Relaxed structures from a DFT study of interstitial H at the Σ5 (310)[001] symmetric tilt grain boundary in CsCl-type NiAl

They can include metastable forms and reference structures, such as a clean host or a free molecule. Learned potentials proposed many of the starting structures, and made any amorphous part.

A periodic cell (Al84HNi84), relaxed in r2SCAN with the first 24 atoms held:
169
Lattice="8.5913 0 0 0 9.056 0 0 0 26.1439" pbc="T T T"
Ni 0 1.01 0
Ni 2.864 1.01 0
Ni 5.728 1.01 0
Al 1.432 5.395 0
Al 4.296 5.395 0
Al 7.159 5.395 0
Ni 0 7.196 1.179
Ni 2.864 7.196 1.179
Ni 5.728 7.196 1.179
Al 1.432 2.71 1.275
Al 4.296 2.71 1.275
Al 7.159 2.71 1.275
Al 1.432 0.002 1.853
Al 4.296 0.002 1.853
Al 7.159 0.002 1.853
Al 1.432 0.002 24.291
Al 4.296 0.002 24.291
Al 7.159 0.002 24.291
Al 1.432 2.71 24.869
Al 4.296 2.71 24.869
Al 7.159 2.71 24.869
Ni 0 7.196 24.965
Ni 2.864 7.196 24.965
Ni 5.728 7.196 24.965
Ni 0 4.571 2.007
Ni 2.864 4.571 2.007
Ni 5.728 4.57 2.008
Al 1.432 6.34 2.912
Al 4.296 6.34 2.911
Al 7.16 6.34 2.912
Ni 0 1.767 2.967
Ni 2.863 1.767 2.967
Ni 5.727 1.767 2.966
Ni 0.001 8.174 3.734
Ni 2.865 8.174 3.734
Ni 5.729 8.174 3.733
Al 1.433 3.62 3.849
Al 4.296 3.62 3.849
Al 7.16 3.62 3.849
Al 1.432 0.89 4.736
Al 4.296 0.89 4.735
Al 7.16 0.89 4.735
Ni 0.001 5.441 4.721
Ni 2.866 5.441 4.721
Ni 5.729 5.439 4.722
Al 1.433 7.266 5.584
Al 4.298 7.267 5.583
Al 7.16 7.267 5.583
Ni 0.002 2.695 5.676
Ni 2.865 2.695 5.676
Ni 5.729 2.695 5.675
Al 1.433 4.527 6.528
Al 4.298 4.525 6.53
Al 7.161 4.525 6.53
Ni 0.002 9.052 6.532
Ni 2.865 9.052 6.532
Ni 5.729 9.054 6.531
Ni 2.869 6.358 7.383
Ni 5.729 6.356 7.383
Ni 8.59 6.358 7.383
Al 1.434 1.783 7.477
Al 4.298 1.784 7.477
Al 7.161 1.785 7.477
Ni 0.004 3.613 8.337
Ni 2.864 3.613 8.338
Ni 5.729 3.612 8.341
Al 1.435 8.158 8.329
Al 4.3 8.16 8.328
Al 7.161 8.16 8.328
Al 1.434 5.441 9.2
Al 4.301 5.432 9.211
Al 7.16 5.432 9.211
Ni 0 0.871 9.329
Ni 2.868 0.871 9.329
Ni 5.73 0.875 9.329
Al 1.435 2.702 10.144
Al 4.294 2.71 10.145
Al 7.167 2.71 10.145
Ni 2.872 7.28 10.102
Ni 5.731 7.279 10.099
Ni 8.59 7.28 10.102
Ni 0.022 4.49 11.028
Ni 2.848 4.489 11.028
Ni 5.731 4.478 11.064
Al 1.435 9.043 11.205
Al 4.302 9.048 11.214
Al 7.159 9.048 11.214
Al 1.436 6.345 11.795
Al 4.303 6.341 11.798
Al 7.16 6.342 11.798
Ni 0.009 1.849 11.885
Ni 2.861 1.849 11.885
Ni 5.731 1.864 11.87
Al 4.226 3.677 13.003
Al 7.237 3.678 13.004
Al 1.436 3.652 13.07
Ni 0.007 8.043 13.066
Ni 2.865 8.043 13.066
Ni 5.732 8.044 13.08
Ni 5.732 1.766 14.233
Ni 2.876 1.853 14.248
Ni 8.587 1.853 14.248
H 5.732 3.358 14.17
Al 1.437 6.336 14.348
Al 4.288 6.344 14.348
Al 7.177 6.344 14.348
Al 1.436 9.046 14.926
Al 4.283 9.026 14.947
Al 7.181 9.026 14.947
Ni 0.002 4.467 15.074
Ni 2.87 4.467 15.074
Ni 5.732 4.555 15.185
Al 1.436 2.703 15.985
Al 4.287 2.693 16.006
Al 7.176 2.693 16.006
Ni 5.732 7.266 16.05
Ni 0.018 7.277 16.054
Ni 2.855 7.277 16.054
Ni 0.014 0.867 16.819
Ni 2.857 0.868 16.819
Ni 5.731 0.866 16.804
Al 1.435 5.421 16.929
Al 4.279 5.435 16.951
Al 7.183 5.435 16.952
Ni 0.012 3.603 17.808
Ni 2.858 3.603 17.808
Ni 5.731 3.607 17.794
Al 1.435 8.154 17.827
Al 4.299 8.156 17.818
Al 7.163 8.156 17.818
Al 1.435 1.778 18.672
Al 4.3 1.779 18.666
Al 7.161 1.778 18.666
Ni 0.007 6.352 18.767
Ni 2.862 6.352 18.767
Ni 5.73 6.355 18.766
Al 1.434 4.52 19.617
Al 4.299 4.519 19.613
Al 7.161 4.52 19.613
Ni 0 9.049 19.62
Ni 2.869 9.049 19.619
Ni 5.73 9.047 19.619
Ni 0.001 2.691 20.47
Ni 2.867 2.691 20.47
Ni 5.729 2.692 20.465
Al 1.434 7.264 20.566
Al 4.297 7.262 20.563
Al 7.161 7.262 20.563
Al 1.433 0.889 21.412
Al 4.298 0.889 21.411
Al 7.159 0.889 21.411
Ni 0.001 5.436 21.422
Ni 2.866 5.436 21.422
Ni 5.729 5.437 21.422
Al 1.433 3.618 22.295
Al 4.298 3.618 22.294
Al 7.16 3.618 22.294
Ni 0 8.173 22.411
Ni 2.865 8.173 22.411
Ni 5.728 8.172 22.411
Ni 0 1.768 23.177
Ni 2.864 1.768 23.177
Ni 5.728 1.767 23.178
Al 1.432 6.339 23.233
Al 4.296 6.338 23.233
Al 7.16 6.339 23.233
Ni 0 4.57 24.136
Ni 2.864 4.57 24.136
Ni 5.728 4.57 24.136

A slab (Al84HNi84, net moment 0.7 μB), relaxed in r2SCAN with the first 24 atoms held:
169
Lattice="8.5913 0 0 0 9.056 0 0 0 38.56" pbc="T T F"
Al 1.433 8.987 15.665
Al 4.297 8.987 15.665
Al 7.16 8.987 15.665
Al 1.433 2.622 16.239
Al 4.297 2.622 16.239
Al 7.16 2.622 16.239
Ni 0.001 7.125 16.329
Ni 2.865 7.125 16.329
Ni 5.728 7.125 16.329
Ni 0.001 0.925 17.533
Ni 2.865 0.925 17.533
Ni 5.728 0.925 17.533
Al 1.433 5.325 17.505
Al 4.297 5.325 17.505
Al 7.16 5.325 17.505
Ni 0.001 7.131 18.692
Ni 2.865 7.131 18.692
Ni 5.728 7.131 18.692
Al 1.433 2.632 18.786
Al 4.297 2.632 18.786
Al 7.16 2.632 18.786
Al 1.433 8.985 19.389
Al 4.297 8.985 19.389
Al 7.16 8.985 19.389
Al 1.434 8.825 6.5
Al 4.298 8.825 6.5
Al 7.162 8.825 6.5
Ni 0.001 4.574 6.643
Ni 2.865 4.575 6.643
Ni 5.729 4.574 6.643
Al 1.434 2.725 7.249
Al 4.297 2.725 7.248
Al 7.161 2.725 7.248
Ni 0.002 7.135 7.399
Ni 2.866 7.135 7.399
Ni 5.73 7.135 7.399
Ni 0.002 0.877 8.125
Ni 2.866 0.877 8.125
Ni 5.73 0.877 8.125
Al 1.434 5.374 8.339
Al 4.298 5.374 8.339
Al 7.161 5.374 8.339
Ni 0.002 3.506 9.209
Ni 2.866 3.506 9.209
Ni 5.73 3.506 9.208
Al 1.434 8.079 9.167
Al 4.298 8.079 9.167
Al 7.162 8.079 9.167
Al 1.434 1.692 10.019
Al 4.298 1.692 10.019
Al 7.162 1.692 10.019
Ni 0.002 6.283 10.15
Ni 2.866 6.283 10.15
Ni 5.729 6.283 10.15
Al 1.434 4.436 10.986
Al 4.298 4.436 10.986
Al 7.161 4.436 10.986
Ni 0.002 8.957 10.995
Ni 2.866 8.957 10.995
Ni 5.729 8.957 10.995
Ni 0.002 2.598 11.845
Ni 2.866 2.598 11.845
Ni 5.73 2.598 11.845
Al 1.433 7.179 11.937
Al 4.297 7.179 11.937
Al 7.161 7.179 11.937
Al 1.433 0.805 12.777
Al 4.297 0.805 12.777
Al 7.161 0.805 12.777
Ni 0.002 5.354 12.795
Ni 2.865 5.354 12.795
Ni 5.729 5.354 12.796
Al 1.434 3.539 13.663
Al 4.297 3.539 13.663
Al 7.161 3.539 13.663
Ni 0.002 8.096 13.777
Ni 2.866 8.096 13.777
Ni 5.729 8.096 13.777
Ni 0.001 1.693 14.533
Ni 2.865 1.693 14.533
Ni 5.729 1.692 14.533
Al 1.433 6.258 14.605
Al 4.297 6.258 14.604
Al 7.161 6.258 14.605
Ni 0.001 4.486 15.505
Ni 2.865 4.486 15.504
Ni 5.729 4.486 15.504
Ni 0.002 4.506 19.498
Ni 2.865 4.506 19.499
Ni 5.729 4.506 19.5
Al 1.433 6.269 20.427
Al 4.297 6.27 20.427
Al 7.161 6.27 20.427
Ni 0.001 1.698 20.487
Ni 2.865 1.698 20.487
Ni 5.729 1.698 20.488
Al 1.434 3.562 21.346
Al 4.297 3.562 21.346
Al 7.161 3.562 21.346
Ni 0.002 8.089 21.273
Ni 2.865 8.09 21.273
Ni 5.729 8.091 21.276
Ni 0.002 5.37 22.235
Ni 2.865 5.37 22.235
Ni 5.73 5.369 22.234
Al 1.433 0.813 22.253
Al 4.296 0.813 22.253
Al 7.162 0.814 22.253
Ni 0.003 2.643 23.149
Ni 2.866 2.643 23.149
Ni 5.73 2.642 23.149
Al 1.434 7.179 23.13
Al 4.298 7.179 23.129
Al 7.162 7.18 23.129
Al 1.434 4.462 24.05
Al 4.299 4.462 24.047
Al 7.161 4.462 24.047
Ni 0.005 8.973 24.056
Ni 2.864 8.972 24.056
Ni 5.731 8.975 24.058
Al 1.435 1.742 24.946
Al 4.295 1.74 24.945
Al 7.166 1.74 24.945
Ni 0.001 6.264 24.96
Ni 2.869 6.264 24.96
Ni 5.731 6.264 24.959
Ni 5.731 3.549 25.849
Ni 2.872 3.557 25.851
Ni 8.59 3.557 25.852
Al 1.435 8.069 25.861
Al 4.298 8.073 25.859
Al 7.163 8.073 25.859
Ni 5.731 0.858 26.74
Ni 0.006 0.859 26.756
Ni 2.865 0.859 26.755
Al 4.308 5.345 26.794
Al 7.154 5.345 26.794
Al 1.436 5.351 26.793
Al 1.436 2.682 27.654
Al 4.301 2.673 27.671
Al 7.162 2.673 27.671
Ni 2.88 7.142 27.659
Ni 5.732 7.147 27.66
Ni 8.583 7.141 27.659
Al 1.436 8.964 28.516
Al 4.306 8.987 28.52
Al 7.157 8.987 28.52
Ni 2.883 4.474 28.661
Ni 5.732 4.451 28.7
Ni 8.58 4.474 28.661
Ni 0.02 1.72 29.402
Ni 2.852 1.72 29.401
Ni 5.731 1.726 29.404
Al 1.436 6.294 29.553
Al 4.312 6.281 29.573
Al 7.152 6.281 29.573
Ni 2.892 8.114 30.223
Ni 5.732 8.141 30.243
Ni 8.571 8.114 30.223
Al 1.437 3.53 30.376
Al 4.28 3.482 30.46
Al 7.183 3.482 30.461
Al 1.437 0.642 31.253
Al 4.282 0.735 31.29
Al 7.182 0.736 31.289
Ni 0.156 2.453 32.036
Ni 2.717 2.453 32.036
Ni 5.731 2.455 32.046
H 1.437 2.633 33.021

A slab (Al84HNi84, net moment 1.6 μB), relaxed in r2SCAN with the first 24 atoms held:
169
Lattice="8.5913 0 0 0 9.056 0 0 0 38.56" pbc="T T F"
Al 1.433 8.987 15.665
Al 4.297 8.987 15.665
Al 7.16 8.987 15.665
Al 1.433 2.622 16.239
Al 4.297 2.622 16.239
Al 7.16 2.622 16.239
Ni 0.001 7.125 16.329
Ni 2.865 7.125 16.329
Ni 5.728 7.125 16.329
Ni 0.001 0.925 17.533
Ni 2.865 0.925 17.533
Ni 5.728 0.925 17.533
Al 1.433 5.325 17.505
Al 4.297 5.325 17.505
Al 7.16 5.325 17.505
Ni 0.001 7.131 18.692
Ni 2.865 7.131 18.692
Ni 5.728 7.131 18.692
Al 1.433 2.632 18.786
Al 4.297 2.632 18.786
Al 7.16 2.632 18.786
Al 1.433 8.985 19.389
Al 4.297 8.985 19.389
Al 7.16 8.985 19.389
H 1.433 3.973 5.783
Al 1.434 8.814 6.498
Al 4.302 8.817 6.502
Al 7.159 8.817 6.503
Ni 0.091 4.511 6.629
Ni 2.774 4.511 6.629
Ni 5.732 4.551 6.633
Al 1.434 2.661 7.285
Al 4.303 2.72 7.261
Al 7.157 2.719 7.263
Ni 0.006 7.142 7.416
Ni 2.862 7.141 7.415
Ni 5.73 7.134 7.412
Ni 2.876 0.865 8.125
Ni 5.729 0.873 8.134
Ni 8.584 0.865 8.126
Al 4.284 5.365 8.306
Al 7.176 5.365 8.308
Al 1.434 5.389 8.367
Ni 0.012 3.505 9.198
Ni 2.857 3.505 9.198
Ni 5.729 3.511 9.213
Al 1.435 8.08 9.178
Al 4.3 8.074 9.172
Al 7.16 8.074 9.172
Al 1.435 1.683 10.027
Al 4.301 1.693 10.02
Al 7.159 1.693 10.02
Ni 5.729 6.267 10.133
Ni 2.874 6.287 10.16
Ni 8.585 6.287 10.16
Al 1.434 4.44 10.99
Al 4.295 4.435 10.98
Al 7.164 4.435 10.98
Ni 2.871 8.957 10.999
Ni 5.729 8.956 10.998
Ni 8.588 8.958 10.998
Ni 0.003 2.6 11.834
Ni 2.865 2.6 11.834
Ni 5.73 2.6 11.849
Al 1.434 7.181 11.939
Al 4.302 7.178 11.938
Al 7.156 7.178 11.938
Al 1.433 0.805 12.778
Al 4.296 0.806 12.779
Al 7.162 0.806 12.779
Ni 5.729 5.348 12.791
Ni 2.868 5.355 12.795
Ni 8.59 5.355 12.795
Al 1.434 3.538 13.661
Al 4.295 3.538 13.662
Al 7.163 3.538 13.662
Ni 0.001 8.095 13.78
Ni 2.866 8.095 13.78
Ni 5.729 8.097 13.776
Ni 0.002 1.691 14.536
Ni 2.864 1.691 14.536
Ni 5.729 1.694 14.534
Al 1.433 6.257 14.604
Al 4.298 6.257 14.604
Al 7.159 6.257 14.604
Ni 0.001 4.485 15.503
Ni 2.865 4.485 15.502
Ni 5.729 4.484 15.504
Ni 0.002 4.506 19.499
Ni 2.865 4.506 19.5
Ni 5.729 4.507 19.497
Al 1.433 6.27 20.427
Al 4.297 6.27 20.427
Al 7.161 6.27 20.427
Ni 0.001 1.698 20.487
Ni 2.865 1.698 20.487
Ni 5.728 1.699 20.489
Al 1.433 3.562 21.346
Al 4.298 3.563 21.346
Al 7.161 3.563 21.345
Ni 0.002 8.091 21.275
Ni 2.865 8.091 21.275
Ni 5.729 8.091 21.275
Ni 0.002 5.371 22.235
Ni 2.866 5.371 22.235
Ni 5.73 5.371 22.235
Al 1.433 0.814 22.254
Al 4.297 0.814 22.254
Al 7.161 0.814 22.254
Ni 0.002 2.644 23.149
Ni 2.866 2.644 23.149
Ni 5.73 2.645 23.149
Al 1.434 7.18 23.13
Al 4.298 7.18 23.13
Al 7.162 7.18 23.13
Al 1.434 4.463 24.048
Al 4.298 4.463 24.048
Al 7.162 4.463 24.048
Ni 0.003 8.975 24.059
Ni 2.866 8.975 24.059
Ni 5.73 8.975 24.059
Al 1.435 1.743 24.945
Al 4.299 1.743 24.945
Al 7.162 1.743 24.945
Ni 0.003 6.265 24.961
Ni 2.867 6.265 24.961
Ni 5.73 6.265 24.961
Ni 0.003 3.556 25.851
Ni 2.867 3.556 25.851
Ni 5.731 3.556 25.85
Al 1.435 8.072 25.861
Al 4.299 8.072 25.861
Al 7.163 8.072 25.861
Ni 0.003 0.859 26.746
Ni 2.867 0.859 26.746
Ni 5.731 0.859 26.746
Al 1.435 5.347 26.796
Al 4.299 5.347 26.796
Al 7.163 5.347 26.796
Al 1.436 2.677 27.666
Al 4.3 2.677 27.666
Al 7.163 2.677 27.666
Ni 0.004 7.143 27.661
Ni 2.867 7.143 27.661
Ni 5.731 7.143 27.66
Al 1.436 8.982 28.52
Al 4.299 8.982 28.52
Al 7.163 8.982 28.52
Ni 0.004 4.466 28.675
Ni 2.868 4.466 28.675
Ni 5.731 4.466 28.675
Ni 0.004 1.724 29.398
Ni 2.867 1.724 29.398
Ni 5.731 1.724 29.398
Al 1.436 6.288 29.569
Al 4.299 6.288 29.569
Al 7.163 6.288 29.569
Ni 0.004 8.128 30.229
Ni 2.867 8.128 30.229
Ni 5.731 8.128 30.229
Al 1.436 3.506 30.442
Al 4.3 3.506 30.442
Al 7.163 3.506 30.442
Al 1.436 0.706 31.291
Al 4.3 0.706 31.291
Al 7.163 0.706 31.291
Ni 0.004 2.457 32.028
Ni 2.868 2.457 32.028
Ni 5.732 2.457 32.028

A slab (Al84HNi84, net moment 1.6 μB), relaxed in r2SCAN with the first 24 atoms held:
169
Lattice="8.5913 0 0 0 9.056 0 0 0 38.56" pbc="T T F"
Al 1.433 8.987 15.665
Al 4.297 8.987 15.665
Al 7.16 8.987 15.665
Al 1.433 2.622 16.239
Al 4.297 2.622 16.239
Al 7.16 2.622 16.239
Ni 0.001 7.125 16.329
Ni 2.865 7.125 16.329
Ni 5.728 7.125 16.329
Ni 0.001 0.925 17.533
Ni 2.865 0.925 17.533
Ni 5.728 0.925 17.533
Al 1.433 5.325 17.505
Al 4.297 5.325 17.505
Al 7.16 5.325 17.505
Ni 0.001 7.131 18.692
Ni 2.865 7.131 18.692
Ni 5.728 7.131 18.692
Al 1.433 2.632 18.786
Al 4.297 2.632 18.786
Al 7.16 2.632 18.786
Al 1.433 8.985 19.389
Al 4.297 8.985 19.389
Al 7.16 8.985 19.389
H 0.005 6.067 6.012
Al 1.468 8.837 6.491
Al 4.298 8.828 6.487
Al 7.128 8.838 6.491
Ni 0.002 4.612 6.676
Ni 2.879 4.563 6.656
Ni 5.714 4.563 6.655
Al 1.433 2.716 7.259
Al 4.297 2.714 7.258
Al 7.162 2.716 7.259
Ni 0.003 7.094 7.268
Ni 2.889 7.138 7.41
Ni 5.706 7.137 7.409
Ni 0.002 0.826 8.095
Ni 2.875 0.873 8.138
Ni 5.721 0.874 8.138
Al 1.451 5.375 8.359
Al 4.298 5.37 8.355
Al 7.144 5.375 8.358
Ni 0.002 3.533 9.198
Ni 2.868 3.501 9.217
Ni 5.727 3.502 9.217
Al 1.429 8.069 9.151
Al 4.298 8.082 9.175
Al 7.166 8.069 9.151
Al 1.425 1.688 10.006
Al 4.298 1.691 10.03
Al 7.17 1.689 10.006
Ni 0.002 6.287 10.143
Ni 2.866 6.287 10.159
Ni 5.729 6.286 10.159
Al 1.435 4.438 10.991
Al 4.297 4.437 10.993
Al 7.16 4.438 10.991
Ni 0.002 8.95 10.986
Ni 2.858 8.956 10.994
Ni 5.737 8.957 10.994
Ni 0.002 2.6 11.83
Ni 2.861 2.596 11.844
Ni 5.734 2.596 11.844
Al 1.432 7.179 11.938
Al 4.298 7.182 11.941
Al 7.162 7.179 11.938
Al 1.429 0.805 12.773
Al 4.297 0.804 12.775
Al 7.165 0.805 12.774
Ni 0.001 5.354 12.799
Ni 2.865 5.355 12.799
Ni 5.73 5.354 12.799
Al 1.431 3.537 13.663
Al 4.297 3.538 13.663
Al 7.163 3.537 13.663
Ni 0.002 8.095 13.779
Ni 2.865 8.098 13.777
Ni 5.731 8.098 13.777
Ni 0.001 1.69 14.534
Ni 2.864 1.692 14.531
Ni 5.73 1.692 14.531
Al 1.433 6.258 14.606
Al 4.297 6.258 14.606
Al 7.16 6.258 14.606
Ni 0.001 4.486 15.506
Ni 2.865 4.485 15.503
Ni 5.729 4.485 15.503
Ni 0.002 4.506 19.499
Ni 2.865 4.506 19.498
Ni 5.729 4.507 19.499
Al 1.433 6.27 20.427
Al 4.297 6.27 20.427
Al 7.161 6.27 20.427
Ni 0.001 1.698 20.487
Ni 2.865 1.698 20.488
Ni 5.729 1.698 20.488
Al 1.434 3.562 21.345
Al 4.297 3.563 21.346
Al 7.161 3.563 21.346
Ni 0.001 8.091 21.275
Ni 2.865 8.091 21.275
Ni 5.729 8.091 21.275
Ni 0.002 5.37 22.235
Ni 2.866 5.371 22.235
Ni 5.729 5.371 22.235
Al 1.433 0.814 22.254
Al 4.297 0.814 22.254
Al 7.161 0.814 22.254
Ni 0.002 2.644 23.149
Ni 2.866 2.644 23.149
Ni 5.73 2.644 23.149
Al 1.434 7.18 23.13
Al 4.298 7.18 23.131
Al 7.162 7.18 23.13
Al 1.434 4.463 24.048
Al 4.298 4.463 24.048
Al 7.162 4.463 24.048
Ni 0.003 8.975 24.059
Ni 2.866 8.975 24.059
Ni 5.73 8.975 24.059
Al 1.435 1.743 24.945
Al 4.299 1.743 24.945
Al 7.162 1.743 24.945
Ni 0.003 6.265 24.961
Ni 2.866 6.265 24.961
Ni 5.73 6.265 24.961
Ni 0.003 3.556 25.851
Ni 2.867 3.556 25.85
Ni 5.731 3.556 25.851
Al 1.435 8.072 25.861
Al 4.299 8.072 25.861
Al 7.163 8.072 25.861
Ni 0.003 0.859 26.746
Ni 2.867 0.859 26.746
Ni 5.731 0.859 26.746
Al 1.435 5.347 26.795
Al 4.299 5.347 26.795
Al 7.163 5.347 26.795
Al 1.436 2.677 27.666
Al 4.299 2.677 27.666
Al 7.163 2.677 27.666
Ni 0.004 7.143 27.661
Ni 2.867 7.143 27.66
Ni 5.731 7.143 27.66
Al 1.436 8.982 28.519
Al 4.299 8.982 28.519
Al 7.163 8.982 28.519
Ni 0.004 4.466 28.675
Ni 2.868 4.466 28.675
Ni 5.731 4.466 28.675
Ni 0.004 1.724 29.398
Ni 2.867 1.724 29.398
Ni 5.731 1.724 29.398
Al 1.436 6.288 29.568
Al 4.299 6.288 29.568
Al 7.163 6.288 29.568
Ni 0.004 8.128 30.229
Ni 2.868 8.128 30.229
Ni 5.731 8.128 30.229
Al 1.436 3.506 30.441
Al 4.299 3.506 30.441
Al 7.163 3.506 30.441
Al 1.436 0.706 31.291
Al 4.3 0.706 31.291
Al 7.163 0.706 31.291
Ni 0.004 2.457 32.028
Ni 2.868 2.457 32.028
Ni 5.731 2.457 32.028

A slab (Al84HNi84, net moment 1.4 μB), relaxed in r2SCAN with the first 24 atoms held:
169
Lattice="8.5913 0 0 0 9.056 0 0 0 38.56" pbc="T T F"
Al 1.433 8.987 15.665
Al 4.297 8.987 15.665
Al 7.16 8.987 15.665
Al 1.433 2.622 16.239
Al 4.297 2.622 16.239
Al 7.16 2.622 16.239
Ni 0.001 7.125 16.329
Ni 2.865 7.125 16.329
Ni 5.728 7.125 16.329
Ni 0.001 0.925 17.533
Ni 2.865 0.925 17.533
Ni 5.728 0.925 17.533
Al 1.433 5.325 17.505
Al 4.297 5.325 17.505
Al 7.16 5.325 17.505
Ni 0.001 7.131 18.692
Ni 2.865 7.131 18.692
Ni 5.728 7.131 18.692
Al 1.433 2.632 18.786
Al 4.297 2.632 18.786
Al 7.16 2.632 18.786
Al 1.433 8.985 19.389
Al 4.297 8.985 19.389
Al 7.16 8.985 19.389
Al 1.434 8.825 6.5
Al 4.298 8.825 6.5
Al 7.162 8.825 6.5
Ni 0.001 4.574 6.643
Ni 2.865 4.574 6.643
Ni 5.729 4.574 6.643
Al 1.434 2.725 7.248
Al 4.298 2.725 7.248
Al 7.161 2.725 7.248
Ni 0.002 7.135 7.399
Ni 2.866 7.135 7.399
Ni 5.73 7.135 7.399
Ni 0.002 0.877 8.125
Ni 2.866 0.877 8.125
Ni 5.73 0.877 8.125
Al 1.434 5.374 8.339
Al 4.298 5.374 8.339
Al 7.161 5.374 8.339
Ni 0.002 3.506 9.209
Ni 2.866 3.506 9.209
Ni 5.73 3.506 9.209
Al 1.434 8.079 9.167
Al 4.298 8.079 9.167
Al 7.162 8.079 9.167
Al 1.434 1.692 10.019
Al 4.298 1.692 10.019
Al 7.162 1.692 10.019
Ni 0.002 6.283 10.15
Ni 2.866 6.283 10.15
Ni 5.729 6.283 10.15
Al 1.434 4.436 10.986
Al 4.298 4.436 10.986
Al 7.161 4.436 10.986
Ni 0.002 8.957 10.995
Ni 2.866 8.957 10.995
Ni 5.729 8.957 10.995
Ni 0.002 2.598 11.845
Ni 2.866 2.599 11.844
Ni 5.73 2.599 11.844
Al 1.434 7.179 11.937
Al 4.297 7.179 11.937
Al 7.161 7.179 11.937
Al 1.433 0.805 12.777
Al 4.297 0.805 12.777
Al 7.161 0.805 12.777
Ni 0.002 5.354 12.795
Ni 2.865 5.354 12.795
Ni 5.729 5.354 12.795
Al 1.434 3.539 13.663
Al 4.297 3.539 13.663
Al 7.161 3.539 13.663
Ni 0.002 8.096 13.777
Ni 2.866 8.096 13.777
Ni 5.729 8.096 13.777
Ni 0.001 1.692 14.533
Ni 2.865 1.692 14.533
Ni 5.729 1.692 14.532
Al 1.433 6.258 14.605
Al 4.297 6.258 14.604
Al 7.161 6.258 14.605
Ni 0.001 4.486 15.504
Ni 2.865 4.486 15.504
Ni 5.729 4.486 15.504
Ni 0.002 4.506 19.5
Ni 2.866 4.506 19.499
Ni 5.729 4.506 19.499
Al 1.434 6.271 20.425
Al 4.297 6.271 20.427
Al 7.161 6.271 20.425
Ni 0.001 1.698 20.49
Ni 2.865 1.697 20.489
Ni 5.729 1.698 20.489
Al 1.434 3.562 21.346
Al 4.298 3.562 21.346
Al 7.161 3.562 21.346
Ni 0.002 8.09 21.273
Ni 2.865 8.091 21.275
Ni 5.73 8.091 21.275
Ni 0.002 5.372 22.229
Ni 2.866 5.373 22.232
Ni 5.73 5.373 22.232
Al 1.433 0.813 22.257
Al 4.297 0.813 22.257
Al 7.162 0.813 22.258
Al 1.434 7.181 23.129
Al 4.298 7.182 23.13
Al 7.162 7.181 23.129
Ni 0.003 2.644 23.152
Ni 2.865 2.642 23.151
Ni 5.731 2.642 23.151
Al 1.436 4.465 24.044
Al 4.298 4.467 24.042
Al 7.161 4.465 24.044
Ni 0.003 8.971 24.069
Ni 2.864 8.973 24.064
Ni 5.733 8.973 24.064
Al 4.299 1.74 24.946
Al 1.433 1.741 24.951
Al 7.165 1.741 24.951
Ni 0.003 6.265 24.954
Ni 2.866 6.268 24.959
Ni 5.732 6.268 24.959
Ni 0.004 3.566 25.837
Ni 2.876 3.561 25.843
Ni 5.722 3.561 25.843
Al 1.432 8.069 25.871
Al 4.299 8.071 25.863
Al 7.166 8.069 25.871
Ni 2.871 0.852 26.75
Ni 5.727 0.852 26.749
Ni 0.004 0.851 26.766
Al 4.299 5.348 26.794
Al 1.437 5.354 26.792
Al 7.162 5.354 26.792
Al 1.457 2.691 27.64
Al 7.143 2.691 27.64
Al 4.3 2.668 27.671
Ni 0.004 7.141 27.694
Ni 2.877 7.143 27.664
Ni 5.722 7.143 27.664
Al 1.443 8.973 28.535
Al 4.3 8.985 28.538
Al 7.157 8.973 28.534
Ni 0.005 4.478 28.661
Ni 2.88 4.463 28.674
Ni 5.721 4.463 28.674
Ni 0.003 1.853 29.323
Ni 2.853 1.721 29.41
Ni 5.747 1.722 29.41
Al 1.464 6.268 29.563
Al 4.3 6.295 29.581
Al 7.136 6.268 29.563
H 0.007 0.482 30.059
Ni 2.861 8.135 30.249
Ni 5.739 8.135 30.249
Ni 0.005 8.013 30.323
Al 4.3 3.505 30.438
Al 1.438 3.515 30.459
Al 7.162 3.516 30.459
Al 4.3 0.717 31.293
Al 1.469 0.686 31.404
Al 7.132 0.687 31.402
Ni 0.004 2.462 32.048
Ni 2.883 2.476 32.042
Ni 5.718 2.476 32.042
